Relaxed structures: P63/mcm Y5Ge3(10-10) on Fm-3m TiC(100)

2 cells of Y5Ge3(10-10) on 12 of TiC(100), with [1-210] along [010]; the film is strained by +2.1% and +1.1% in the plane and −0.8% along its normal. The learned potential PET-MAD placed the film on the substrate, for up to three pairs of terminations. DFT then relaxed up to 6 Å on each side of the interface, with the rest of the substrate held and the rest of the film rigid, and the same atoms of each slab alone.

The interface (72 C, 24 Ge, 72 Ti and 40 Y atoms), relaxed in r2SCAN+rVV10:
208
Lattice="-6.1178 6.1178 0 -9.1767 -9.1767 0 0 0 40.32" pbc="T T F"
C -9.178 -6.118 7.382
C -6.119 -6.118 7.382
C -12.236 -3.059 7.382
C -9.178 -3.059 7.382
C -6.119 -3.059 7.382
C -3.06 -3.059 7.382
C -9.178 0 7.382
C -6.119 0 7.382
C -3.06 0 7.382
C -0.001 0 7.382
C -6.119 3.059 7.382
C -3.06 3.059 7.382
Ti -7.649 -7.647 7.483
Ti -10.708 -4.588 7.483
Ti -7.649 -4.588 7.483
Ti -4.59 -4.588 7.483
Ti -10.708 -1.529 7.483
Ti -7.649 -1.529 7.483
Ti -4.59 -1.529 7.483
Ti -1.531 -1.529 7.483
Ti -7.649 1.53 7.483
Ti -4.59 1.53 7.483
Ti -1.531 1.53 7.483
Ti -4.59 4.589 7.483
C -7.649 -7.648 9.555
Ti -9.178 -6.116 9.572
Ti -6.119 -6.116 9.572
C -10.708 -4.589 9.555
C -7.649 -4.589 9.555
C -4.59 -4.589 9.555
Ti -12.237 -3.057 9.572
Ti -9.178 -3.057 9.572
Ti -6.119 -3.057 9.572
Ti -3.06 -3.057 9.572
C -10.708 -1.53 9.555
C -7.649 -1.53 9.555
C -4.59 -1.53 9.555
C -1.531 -1.53 9.555
Ti -9.178 0.002 9.572
Ti -6.119 0.002 9.572
Ti -3.06 0.002 9.572
Ti -0.001 0.002 9.572
C -7.649 1.529 9.555
C -4.59 1.529 9.555
C -1.531 1.529 9.555
Ti -6.119 3.061 9.572
Ti -3.06 3.061 9.572
C -4.59 4.588 9.555
Ti -7.648 -7.645 11.716
C -9.177 -6.119 11.709
C -6.118 -6.119 11.709
Ti -10.707 -4.586 11.716
Ti -7.648 -4.586 11.716
Ti -4.589 -4.586 11.716
C -12.236 -3.06 11.709
C -9.177 -3.06 11.709
C -6.118 -3.06 11.709
C -3.059 -3.06 11.709
Ti -10.707 -1.527 11.716
Ti -7.648 -1.527 11.716
Ti -4.589 -1.527 11.716
Ti -1.53 -1.527 11.716
C -9.177 -0.001 11.709
C -6.118 -0.001 11.709
C -3.059 -0.001 11.709
C 0 -0.001 11.709
Ti -7.648 1.532 11.716
Ti -4.589 1.532 11.716
Ti -1.53 1.532 11.716
C -6.118 3.058 11.709
C -3.059 3.058 11.709
Ti -4.589 4.591 11.716
C -7.646 -7.646 13.882
Ti -9.175 -6.112 13.853
Ti -6.118 -6.117 13.861
C -10.71 -4.586 13.884
C -7.647 -4.587 13.876
Ti -12.236 -3.058 13.862
Ti -9.181 -3.054 13.861
Ti -6.118 -3.058 13.858
Ti -3.06 -3.058 13.863
C -10.709 -1.531 13.89
C -7.649 -1.528 13.883
C -4.591 -1.53 13.878
C -1.532 -1.531 13.882
Ti -9.18 0.003 13.863
Ti -6.123 0.003 13.862
Ti -3.066 -0.003 13.855
C -10.706 1.528 13.885
C -7.647 1.532 13.891
C -4.592 1.533 13.887
C -1.534 1.533 13.886
Ti -6.12 3.058 13.863
Ti -3.065 3.064 13.856
C -4.588 4.586 13.892
Ti -6.118 6.116 13.855
Ti -7.647 -7.644 15.986
C -9.176 -6.108 16.027
Ti -10.699 -4.577 16.003
Ti -7.642 -4.577 15.989
C -6.127 -3.054 16.038
Ti -10.709 -1.532 16.003
Ti -7.657 -1.522 15.984
Ti -4.603 -1.536 15.993
Ti -1.535 -1.532 15.992
C -3.072 0 16.03
C -0.006 0.005 16.023
Ti -10.697 1.519 16.008
Ti -7.646 1.53 16.006
Ti -4.604 1.521 16.005
Ti -1.528 1.525 15.959
Ti -4.601 4.597 16.006
C -12.247 -3.061 16.07
C -9.181 -3.047 16.056
C -12.234 -0.009 16.052
C -9.178 -0.001 16.058
C -6.133 0.001 16.059
C -3.052 3.049 16.083
C -9.171 3.056 16.055
C -6.118 3.067 16.076
Ti -9.149 -6.079 18.038
Ti -3.099 -0.024 18.042
Ti -0.042 0.039 18.05
Ti -12.194 -6.156 18.089
Ti -12.261 -3.067 18.113
Ti -9.171 -3.03 18.114
Ti -6.138 -3.048 18.068
Ti -12.241 -0.017 18.098
Ti -9.163 -0.016 18.107
Ti -6.156 -0.015 18.119
Ti -9.165 3.065 18.103
Ti -6.115 3.082 18.125
C -10.691 -4.585 18.221
C -7.617 -4.58 18.23
C -4.603 -1.566 18.233
C -10.696 1.514 18.224
C -4.593 1.513 18.242
C -7.672 -7.616 18.334
C -10.737 -1.559 18.344
C -1.561 -1.501 18.314
C -7.628 1.559 18.346
C -4.577 4.574 18.31
C -7.66 -1.524 18.367
C -1.51 1.511 18.433
Ge -10.171 -4.519 20.176
Ge -14.291 -4.037 20.202
Ge -4.69 0.934 20.185
Ge -10.355 1.117 20.172
Y -7.143 -4.572 20.646
Y -4.662 -2.084 20.648
Y -8.883 -7.31 20.66
Y -1.89 -0.435 20.656
Y -11.467 -1.815 20.833
Y -7.424 2.185 20.833
Y -7.976 -1.28 20.893
Y -3.347 3.271 21.323
Y -9.621 -4.378 22.943
Y -4.856 0.37 22.945
Y -10.258 1.009 22.95
Ge -7.203 -6.535 22.953
Ge -6.368 -2.876 22.968
Ge -2.715 -2.055 22.962
Ge -1.671 1.596 23.002
Y -5.499 5.456 22.99
Y -11.732 -2.098 24.678
Y -7.991 -1.252 24.654
Y -7.138 2.492 24.673
Y -3.348 3.281 24.783
Y -9.084 -7.044 25.359
Y -6.788 -4.75 25.357
Y -4.495 -2.456 25.359
Y -2.2 -0.162 25.357
Ge -9.795 -4.037 25.809
Ge -5.207 0.552 25.809
Ge -9.899 0.657 25.812
Ge -5.311 5.245 25.812
Ge -6.843 -2.406 27.351
Ge -12.852 -0.976 27.35
Ge -2.254 2.182 27.351
Ge -8.264 3.612 27.35
Y -12.142 -3.986 27.802
Y -9.849 -1.691 27.803
Y -7.554 0.603 27.802
Y -5.261 2.897 27.803
Y -8.671 -5.165 28.453
Y -4.913 -4.337 28.454
Y -4.083 -0.577 28.453
Y -0.325 0.252 28.454
Ge -10.29 -3.546 30.218
Y -7.135 -2.111 30.197
Y -12.566 -1.273 30.197
Ge -9.405 0.167 30.217
Ge -5.701 1.043 30.218
Y -2.546 2.477 30.197
Y -7.978 3.315 30.197
Ge -4.817 4.755 30.217
Y -8.639 -5.218 32.164
Y -4.966 -4.307 32.174
Y -4.051 -0.63 32.164
Y -0.378 0.282 32.174
Y -12.145 -3.98 32.573
Y -9.844 -1.691 32.559
Y -7.556 0.608 32.573
Y -5.256 2.897 32.559
Ge -6.959 -2.269 33
Ge -12.719 -1.099 33.003
Ge -2.371 2.32 33
Ge -8.131 3.489 33.003

The strained slab of P63/mcm Y5Ge3(10-10) alone (24 Ge and 40 Y atoms), relaxed in r2SCAN+rVV10:
64
Lattice="-6.1178 6.1178 0 -9.1767 -9.1767 0 0 0 25.92" pbc="T T F"
Ge -9.53 -4.045 6.521
Ge -14.513 -3.652 6.521
Ge -4.942 0.543 6.52
Ge -9.927 0.934 6.521
Y -9.154 -6.96 6.999
Y -6.723 -4.803 7.02
Y -4.565 -2.372 7
Y -2.133 -0.215 7.019
Y -11.857 -2.296 7.366
Y -8.177 -1.392 7.369
Y -7.27 2.29 7.366
Y -3.589 3.197 7.368
Ge -7.284 -6.608 9.336
Y -9.56 -4.317 9.328
Ge -6.363 -2.927 9.337
Ge -2.695 -2.02 9.336
Y -4.97 0.271 9.327
Y -10.19 0.915 9.329
Ge -1.775 1.661 9.336
Y -5.601 5.504 9.329
Y -11.751 -2.084 11.071
Y -7.965 -1.285 11.072
Y -7.163 2.505 11.071
Y -3.376 3.304 11.072
Y -9.104 -7.048 11.739
Y -6.809 -4.754 11.737
Y -4.516 -2.46 11.739
Y -2.221 -0.166 11.737
Ge -9.816 -4.041 12.189
Ge -5.228 0.548 12.189
Ge -9.92 0.653 12.192
Ge -5.332 5.241 12.192
Ge -6.863 -2.41 13.731
Ge -12.873 -0.98 13.73
Ge -2.275 2.178 13.731
Ge -8.285 3.608 13.73
Y -12.163 -3.99 14.181
Y -9.87 -1.695 14.182
Y -7.574 0.599 14.181
Y -5.281 2.893 14.182
Y -8.692 -5.169 14.833
Y -4.934 -4.341 14.834
Y -4.103 -0.581 14.833
Y -0.345 0.247 14.834
Ge -10.31 -3.55 16.598
Y -7.155 -2.115 16.577
Y -12.587 -1.277 16.577
Ge -9.426 0.163 16.597
Ge -5.722 1.038 16.598
Y -2.567 2.473 16.577
Y -7.999 3.311 16.577
Ge -4.838 4.751 16.597
Y -8.66 -5.222 18.544
Y -4.071 -0.634 18.544
Y -4.986 -4.311 18.554
Y -0.398 0.278 18.554
Y -9.865 -1.695 18.939
Y -5.277 2.893 18.939
Y -12.165 -3.984 18.953
Y -7.577 0.604 18.953
Ge -6.98 -2.273 19.38
Ge -12.74 -1.103 19.383
Ge -2.391 2.316 19.38
Ge -8.151 3.485 19.383

The interface (72 C, 24 Ge, 72 Ti and 40 Y atoms), relaxed in r2SCAN+rVV10:
208
Lattice="-6.1178 6.1178 0 -9.1767 -9.1767 0 0 0 40.32" pbc="T T F"
C -9.178 -6.118 7.255
C -6.119 -6.118 7.255
C -12.236 -3.059 7.255
C -9.178 -3.059 7.255
C -6.119 -3.059 7.255
C -3.06 -3.059 7.255
C -9.178 0 7.255
C -6.119 0 7.255
C -3.06 0 7.255
C -0.001 0 7.255
C -6.119 3.059 7.255
C -3.06 3.059 7.255
Ti -7.649 -7.647 7.356
Ti -10.708 -4.588 7.356
Ti -7.649 -4.588 7.356
Ti -4.59 -4.588 7.356
Ti -10.708 -1.529 7.356
Ti -7.649 -1.529 7.356
Ti -4.59 -1.529 7.356
Ti -1.531 -1.529 7.356
Ti -7.649 1.53 7.356
Ti -4.59 1.53 7.356
Ti -1.531 1.53 7.356
Ti -4.59 4.589 7.356
C -7.649 -7.648 9.428
Ti -9.178 -6.116 9.445
Ti -6.119 -6.116 9.445
C -10.708 -4.589 9.428
C -7.649 -4.589 9.428
C -4.59 -4.589 9.428
Ti -12.237 -3.057 9.445
Ti -9.178 -3.057 9.445
Ti -6.119 -3.057 9.445
Ti -3.06 -3.057 9.445
C -10.708 -1.53 9.428
C -7.649 -1.53 9.428
C -4.59 -1.53 9.428
C -1.531 -1.53 9.428
Ti -9.178 0.002 9.445
Ti -6.119 0.002 9.445
Ti -3.06 0.002 9.445
Ti -0.001 0.002 9.445
C -7.649 1.529 9.428
C -4.59 1.529 9.428
C -1.531 1.529 9.428
Ti -6.119 3.061 9.445
Ti -3.06 3.061 9.445
C -4.59 4.588 9.428
Ti -7.648 -7.645 11.589
C -9.177 -6.119 11.581
C -6.118 -6.119 11.581
Ti -10.707 -4.586 11.589
Ti -7.648 -4.586 11.589
Ti -4.589 -4.586 11.589
C -12.236 -3.06 11.581
C -9.177 -3.06 11.581
C -6.118 -3.06 11.581
C -3.059 -3.06 11.581
Ti -10.707 -1.527 11.589
Ti -7.648 -1.527 11.589
Ti -4.589 -1.527 11.589
Ti -1.53 -1.527 11.589
C -9.177 -0.001 11.581
C -6.118 -0.001 11.581
C -3.059 -0.001 11.581
C 0 -0.001 11.581
Ti -7.648 1.532 11.589
Ti -4.589 1.532 11.589
Ti -1.53 1.532 11.589
C -6.118 3.058 11.581
C -3.059 3.058 11.581
Ti -4.589 4.591 11.589
C -7.643 -7.644 13.736
Ti -9.172 -6.113 13.713
Ti -6.109 -6.11 13.735
Ti -12.224 -3.047 13.716
Ti -9.171 -3.049 13.729
Ti -9.181 0.005 13.746
Ti -6.116 0.001 13.745
Ti -3.069 -0.005 13.734
Ti -0.008 0 13.711
C -1.535 1.528 13.738
Ti -6.128 3.048 13.728
Ti -3.067 3.048 13.717
C -10.709 -4.583 13.762
C -7.644 -4.583 13.755
C -4.589 -4.583 13.766
Ti -6.112 -3.056 13.753
Ti -3.066 -3.059 13.753
C -10.707 -1.531 13.762
C -7.65 -1.527 13.773
C -4.59 -1.53 13.767
C -1.535 -1.533 13.754
C -7.646 1.533 13.772
C -4.59 1.532 13.765
C -4.586 4.583 13.761
Ti -13.749 -4.594 15.795
Ti -10.725 -4.585 15.814
Ti -13.742 -1.535 15.822
Ti -1.551 1.537 15.823
C -9.19 -6.112 15.861
C -6.116 -6.116 15.924
Ti -7.642 -4.577 15.867
Ti -4.595 -4.574 15.916
C -15.278 -3.067 15.856
C -9.185 -3.069 15.94
Ti -10.704 -1.532 15.885
Ti -7.638 -1.523 15.884
Ti -4.59 -1.537 15.91
C -9.184 0.003 15.942
C -6.116 0.006 15.946
C -3.063 0.003 15.923
Ti -7.662 1.527 15.893
Ti -4.589 1.542 15.89
C -6.108 3.072 15.948
Ti -7.652 4.577 15.867
C -12.234 -6.093 15.975
C -12.238 -3.082 15.97
C -6.129 -3.048 15.969
C -9.173 3.056 15.972
Ti -9.155 -9.129 17.822
Ti -9.191 -6.172 17.828
Ti -3.016 0.023 17.947
C -10.655 -7.683 18.022
C -7.687 -7.628 18.018
Ti -6.159 -6.144 17.961
Ti -9.175 -3.075 17.959
Ti -9.202 -0.015 17.992
Ti -6.103 0.028 17.995
Ti -6.138 3.076 17.978
Ti -12.259 -3.002 18.053
Ti -6.168 -3.041 18.08
C -1.501 -1.483 18.132
Ti -3.009 3.003 18.076
Ti -9.145 3.057 18.078
C -7.676 -4.633 18.152
C -4.619 -4.589 18.162
C -10.735 -1.561 18.175
C -7.696 -1.507 18.228
C -4.569 -1.518 18.165
C -7.617 1.527 18.218
C -4.556 1.554 18.205
C -10.668 -4.587 18.603
C -4.644 4.561 18.755
Y -8.569 -5.307 20.387
Y -6.722 5.392 20.375
Y -4.82 -4.769 20.511
Y -4.472 -1.243 20.501
Y -10.113 -1.925 20.614
Y -4.965 2.09 20.628
Y -7.672 0.298 20.661
Y -12.201 -4.489 20.804
Ge -6.86 -2.92 21.335
Ge -12.878 -1.356 21.333
Ge -2.21 1.679 21.334
Ge -8.447 3.155 21.375
Ge -9.865 -4.492 22.918
Ge -5.368 4.707 22.918
Ge -9.932 0.128 22.99
Ge -5.321 0.092 22.982
Y -9.102 -7.56 23.23
Y -6.808 -5.251 23.424
Y -2.353 -0.562 23.363
Y -4.529 -2.966 23.513
Y -7.965 -1.75 23.888
Y -7.175 2.078 23.913
Y -11.745 -2.539 23.956
Y -3.412 2.837 23.97
Ge -7.322 -7.032 25.788
Y -9.557 -4.802 25.788
Ge -6.35 -3.415 25.789
Ge -2.733 -2.443 25.788
Y -4.968 -0.214 25.788
Y -10.233 0.473 25.79
Ge -1.762 1.174 25.789
Y -5.645 5.062 25.79
Y -11.784 -2.571 27.561
Y -8.009 -1.759 27.561
Y -7.196 2.017 27.561
Y -3.421 2.829 27.561
Y -9.131 -7.519 28.209
Y -6.836 -5.225 28.207
Y -4.543 -2.931 28.209
Y -2.248 -0.636 28.207
Ge -9.798 -4.497 28.639
Ge -5.209 0.091 28.639
Ge -9.99 0.166 28.64
Ge -5.401 4.754 28.64
Ge -6.858 -2.887 30.321
Ge -12.918 -1.442 30.319
Ge -2.27 1.701 30.321
Ge -8.329 3.146 30.319
Y -12.189 -4.461 30.465
Y -7.601 0.127 30.465
Y -9.891 -2.173 30.699
Y -5.302 2.416 30.699
Y -8.725 -5.609 31.289
Y -4.946 -4.845 31.287
Y -4.136 -1.02 31.289
Y -0.358 -0.257 31.287
Ge -10.39 -4.096 32.892
Ge -9.402 -0.244 32.888
Ge -5.802 0.493 32.892
Ge -4.814 4.344 32.888
Y -12.515 -2.234 33.128
Y -7.277 -2.102 33.13
Y -7.927 2.355 33.128
Y -2.688 2.487 33.13

The strained slab of P63/mcm Y5Ge3(10-10) alone (24 Ge and 40 Y atoms), relaxed in r2SCAN+rVV10:
64
Lattice="-6.1178 6.1178 0 -9.1767 -9.1767 0 0 0 25.92" pbc="T T F"
Y -8.652 -5.362 6.591
Y -4.726 -4.707 6.592
Y -4.067 -0.778 6.591
Y -0.136 -0.118 6.592
Y -12.082 -4.548 7.101
Y -10.024 -2.018 7.093
Y -7.498 0.045 7.101
Y -5.435 2.57 7.095
Ge -6.888 -2.926 7.357
Ge -12.992 -1.408 7.356
Ge -2.301 1.659 7.358
Ge -8.404 3.18 7.357
Ge -9.792 -4.396 9.121
Ge -5.205 0.192 9.122
Ge -9.879 0.27 9.122
Ge -5.29 4.859 9.122
Y -9.174 -7.393 9.515
Y -6.756 -5.223 9.522
Y -4.584 -2.807 9.516
Y -2.167 -0.635 9.521
Y -11.841 -2.562 10.144
Y -8.045 -1.777 10.145
Y -7.252 2.026 10.145
Y -3.458 2.811 10.146
Ge -7.323 -6.99 11.959
Y -9.558 -4.761 11.959
Ge -6.352 -3.373 11.96
Ge -2.735 -2.402 11.959
Y -4.97 -0.172 11.959
Y -10.235 0.515 11.96
Ge -1.763 1.215 11.96
Y -5.646 5.103 11.96
Y -11.785 -2.529 13.731
Y -8.01 -1.718 13.732
Y -7.197 2.059 13.731
Y -3.422 2.871 13.732
Y -9.133 -7.477 14.38
Y -6.837 -5.183 14.378
Y -4.544 -2.889 14.38
Y -2.249 -0.595 14.378
Ge -9.799 -4.456 14.809
Ge -5.211 0.133 14.809
Ge -9.991 0.207 14.811
Ge -5.403 4.796 14.811
Ge -6.86 -2.846 16.492
Ge -12.919 -1.401 16.489
Ge -2.271 1.743 16.492
Ge -8.331 3.187 16.489
Y -12.19 -4.42 16.635
Y -7.602 0.169 16.635
Y -9.892 -2.131 16.869
Y -5.304 2.457 16.869
Y -8.726 -5.567 17.459
Y -4.947 -4.803 17.457
Y -4.138 -0.979 17.459
Y -0.359 -0.215 17.457
Ge -10.392 -4.054 19.063
Ge -9.403 -0.203 19.058
Ge -5.803 0.534 19.063
Ge -4.815 4.385 19.058
Y -12.516 -2.192 19.299
Y -7.278 -2.06 19.301
Y -7.928 2.396 19.299
Y -2.69 2.528 19.301

The interface (72 C, 24 Ge, 72 Ti and 40 Y atoms), relaxed in r2SCAN+rVV10:
208
Lattice="-6.1178 6.1178 0 -9.1767 -9.1767 0 0 0 40.32" pbc="T T F"
C -9.178 -6.118 7.266
C -6.119 -6.118 7.266
C -12.236 -3.059 7.266
C -9.178 -3.059 7.266
C -6.119 -3.059 7.266
C -3.06 -3.059 7.266
C -9.178 0 7.266
C -6.119 0 7.266
C -3.06 0 7.266
C -0.001 0 7.266
C -6.119 3.059 7.266
C -3.06 3.059 7.266
Ti -7.649 -7.647 7.367
Ti -10.708 -4.588 7.367
Ti -7.649 -4.588 7.367
Ti -4.59 -4.588 7.367
Ti -10.708 -1.529 7.367
Ti -7.649 -1.529 7.367
Ti -4.59 -1.529 7.367
Ti -1.531 -1.529 7.367
Ti -7.649 1.53 7.367
Ti -4.59 1.53 7.367
Ti -1.531 1.53 7.367
Ti -4.59 4.589 7.367
C -7.649 -7.648 9.44
C -10.708 -4.589 9.44
C -7.649 -4.589 9.44
C -4.59 -4.589 9.44
C -10.708 -1.53 9.44
C -7.649 -1.53 9.44
C -4.59 -1.53 9.44
C -1.531 -1.53 9.44
C -7.649 1.529 9.44
C -4.59 1.529 9.44
C -1.531 1.529 9.44
C -4.59 4.588 9.44
Ti -9.178 -6.116 9.456
Ti -6.119 -6.116 9.456
Ti -12.237 -3.057 9.456
Ti -9.178 -3.057 9.456
Ti -6.119 -3.057 9.456
Ti -3.06 -3.057 9.456
Ti -9.178 0.002 9.456
Ti -6.119 0.002 9.456
Ti -3.06 0.002 9.456
Ti -0.001 0.002 9.456
Ti -6.119 3.061 9.456
Ti -3.06 3.061 9.456
Ti -7.648 -7.645 11.6
C -9.177 -6.119 11.593
C -6.118 -6.119 11.593
Ti -10.707 -4.586 11.6
Ti -7.648 -4.586 11.6
Ti -4.589 -4.586 11.6
C -12.236 -3.06 11.593
C -9.177 -3.06 11.593
C -6.118 -3.06 11.593
C -3.059 -3.06 11.593
Ti -10.707 -1.527 11.6
Ti -7.648 -1.527 11.6
Ti -4.589 -1.527 11.6
Ti -1.53 -1.527 11.6
C -9.177 -0.001 11.593
C -6.118 -0.001 11.593
C -3.059 -0.001 11.593
C 0 -0.001 11.593
Ti -7.648 1.532 11.6
Ti -4.589 1.532 11.6
Ti -1.53 1.532 11.6
C -6.118 3.058 11.593
C -3.059 3.058 11.593
Ti -4.589 4.591 11.6
Ti -6.123 -6.122 13.743
Ti -12.238 -3.057 13.746
Ti -9.179 -3.057 13.749
Ti -6.126 -3.056 13.738
Ti -9.174 -0.006 13.748
Ti -6.122 0.007 13.748
Ti -3.055 0.006 13.743
Ti -9.169 3.058 13.738
Ti -6.117 3.059 13.748
Ti -3.057 3.058 13.746
Ti -9.174 -9.173 13.751
C -10.703 -7.645 13.782
C -7.652 -7.648 13.782
Ti -9.182 -6.12 13.751
C -10.704 -4.591 13.773
C -7.655 -4.589 13.77
C -10.71 -1.53 13.767
C -7.652 -1.527 13.763
C -4.59 -1.524 13.755
C -10.706 1.526 13.754
C -7.645 1.53 13.763
C -4.586 1.532 13.767
C -7.641 4.591 13.77
C -4.592 4.593 13.773
Ti -4.598 -1.516 15.849
Ti -10.697 1.517 15.85
Ti -10.686 -7.657 15.901
Ti -7.668 -7.637 15.899
C -12.232 -6.114 15.916
C -6.129 -6.11 15.924
Ti -10.686 -4.595 15.889
Ti -7.662 -4.591 15.878
C -12.241 -3.061 15.917
C -9.182 -3.061 15.945
C -6.117 -3.06 15.886
C -3.061 -3.057 15.888
Ti -10.703 -1.518 15.888
Ti -7.654 -1.508 15.9
C -9.176 -0.008 15.945
C -6.12 0.01 15.944
C -3.049 -0.007 15.926
Ti -7.643 1.51 15.9
Ti -4.592 1.52 15.886
C -6.113 3.064 15.944
Ti -7.634 4.592 15.88
Ti -4.609 4.597 15.888
C -9.181 -9.167 16.002
C -9.173 -6.127 16.001
Ti -6.115 -6.062 17.948
Ti -12.226 -3.068 17.904
Ti -6.083 -3.073 17.882
Ti -3.095 -3.045 17.886
Ti -3.071 3.067 17.904
Ti -9.178 -3.052 17.993
Ti -3.067 -0.054 17.952
Ti -6.116 3.055 17.988
Ti -9.159 -6.115 18.13
C -10.71 -4.581 18.133
C -4.588 -4.565 18.068
C -7.634 -1.55 18.132
C -4.592 -1.553 18.07
C -10.761 -1.522 18.144
Ti -9.217 -0.012 18.082
Ti -6.079 0.016 18.073
Ti -0.017 -0.001 18.131
C -4.533 1.524 18.141
C -7.66 1.553 18.132
C -4.584 4.582 18.136
C -7.621 -4.554 18.155
C -7.675 4.555 18.161
C -13.724 -1.516 18.295
C -1.567 1.518 18.289
Ge -10.6 -4.459 20.176
Ge -4.672 4.455 20.18
Y -7.306 -2.079 20.411
Y -12.26 -1.761 20.399
Y -2.946 1.78 20.405
Y -7.943 2.101 20.412
Ge -5.74 0.424 20.849
Ge -9.498 -0.4 20.864
Y -8.835 -5.699 22.165
Y -6.409 5.722 22.174
Y -5.009 -4.941 22.357
Y -4.121 -1.153 22.357
Y -12.213 -4.573 22.749
Y -5.34 2.329 22.948
Y -9.901 -2.304 22.96
Y -7.62 0.013 23.122
Ge -12.997 -1.528 23.217
Ge -2.244 1.556 23.224
Ge -6.913 -3.014 23.261
Ge -8.33 3.039 23.262
Ge -9.907 -4.675 24.847
Ge -5.338 4.695 24.849
Ge -10.026 0.04 24.925
Ge -5.215 -0.014 24.924
Y -9.149 -7.635 25.327
Y -6.857 -5.34 25.328
Y -4.561 -3.047 25.327
Y -2.268 -0.752 25.328
Y -11.802 -2.686 25.974
Y -8.026 -1.876 25.975
Y -7.214 1.902 25.974
Y -3.438 2.712 25.975
Ge -7.341 -7.147 27.747
Y -9.576 -4.918 27.747
Ge -6.369 -3.53 27.747
Ge -2.752 -2.559 27.747
Y -4.987 -0.329 27.747
Y -10.252 0.358 27.748
Ge -1.781 1.058 27.747
Y -5.664 4.946 27.748
Y -11.803 -2.689 29.512
Y -8.032 -1.873 29.512
Y -7.215 1.9 29.512
Y -3.443 2.715 29.512
Y -9.15 -7.633 30.163
Y -6.85 -5.341 30.162
Y -4.562 -3.045 30.163
Y -2.262 -0.753 30.162
Ge -9.859 -4.623 30.594
Ge -5.27 -0.034 30.594
Ge -9.959 0.068 30.594
Ge -5.37 4.656 30.594
Ge -6.884 -3.026 32.298
Ge -12.942 -1.548 32.295
Ge -2.296 1.563 32.298
Ge -8.354 3.04 32.295
Y -12.201 -4.581 32.523
Y -9.919 -2.276 32.529
Y -7.613 0.008 32.523
Y -5.33 2.313 32.529
Y -8.788 -5.682 33.088
Y -4.199 -1.094 33.088
Y -11.02 1.135 33.092
Y -6.432 5.723 33.092

The strained slab of P63/mcm Y5Ge3(10-10) alone (24 Ge and 40 Y atoms), relaxed in r2SCAN+rVV10:
64
Lattice="-6.1178 6.1178 0 -9.1767 -9.1767 0 0 0 25.92" pbc="T T F"
Y -12.518 -2.353 6.577
Y -7.312 -2.21 6.576
Y -7.874 2.282 6.588
Y -2.78 2.33 6.587
Ge -10.388 -4.193 6.842
Ge -9.443 -0.373 6.842
Ge -5.762 0.418 6.845
Ge -4.89 4.194 6.848
Y -8.789 -5.752 8.478
Y -4.186 -1.158 8.486
Y -0.352 -0.35 8.487
Y -11.043 1.186 8.479
Y -9.915 -2.283 9.065
Y -5.326 2.304 9.105
Y -12.212 -4.58 9.223
Y -7.621 0.015 9.222
Ge -6.876 -2.989 9.406
Ge -12.953 -1.574 9.407
Ge -2.293 1.596 9.419
Ge -8.358 3.017 9.419
Ge -9.831 -4.608 11.112
Ge -10.002 0.044 11.112
Ge -5.246 -0.028 11.117
Ge -5.41 4.639 11.118
Y -9.151 -7.635 11.541
Y -6.858 -5.34 11.542
Y -4.562 -3.047 11.541
Y -2.27 -0.752 11.542
Y -11.804 -2.687 12.189
Y -8.028 -1.876 12.19
Y -7.215 1.902 12.189
Y -3.439 2.712 12.19
Ge -7.342 -7.147 13.961
Y -9.577 -4.918 13.961
Ge -6.37 -3.53 13.962
Ge -2.753 -2.559 13.961
Y -4.989 -0.329 13.961
Y -10.253 0.358 13.962
Ge -1.782 1.058 13.962
Y -5.665 4.946 13.962
Y -11.804 -2.689 15.727
Y -8.033 -1.874 15.727
Y -7.216 1.9 15.727
Y -3.444 2.715 15.727
Y -9.152 -7.633 16.378
Y -6.851 -5.342 16.376
Y -4.563 -3.045 16.378
Y -2.263 -0.753 16.376
Ge -9.86 -4.623 16.809
Ge -5.271 -0.034 16.809
Ge -9.96 0.068 16.809
Ge -5.372 4.656 16.809
Ge -6.885 -3.026 18.512
Ge -12.943 -1.548 18.51
Ge -2.297 1.563 18.512
Ge -8.355 3.04 18.51
Y -12.202 -4.581 18.738
Y -9.92 -2.276 18.744
Y -7.614 0.008 18.738
Y -5.332 2.313 18.744
Y -8.789 -5.682 19.302
Y -4.2 -1.094 19.302
Y -11.021 1.135 19.306
Y -6.433 5.723 19.306
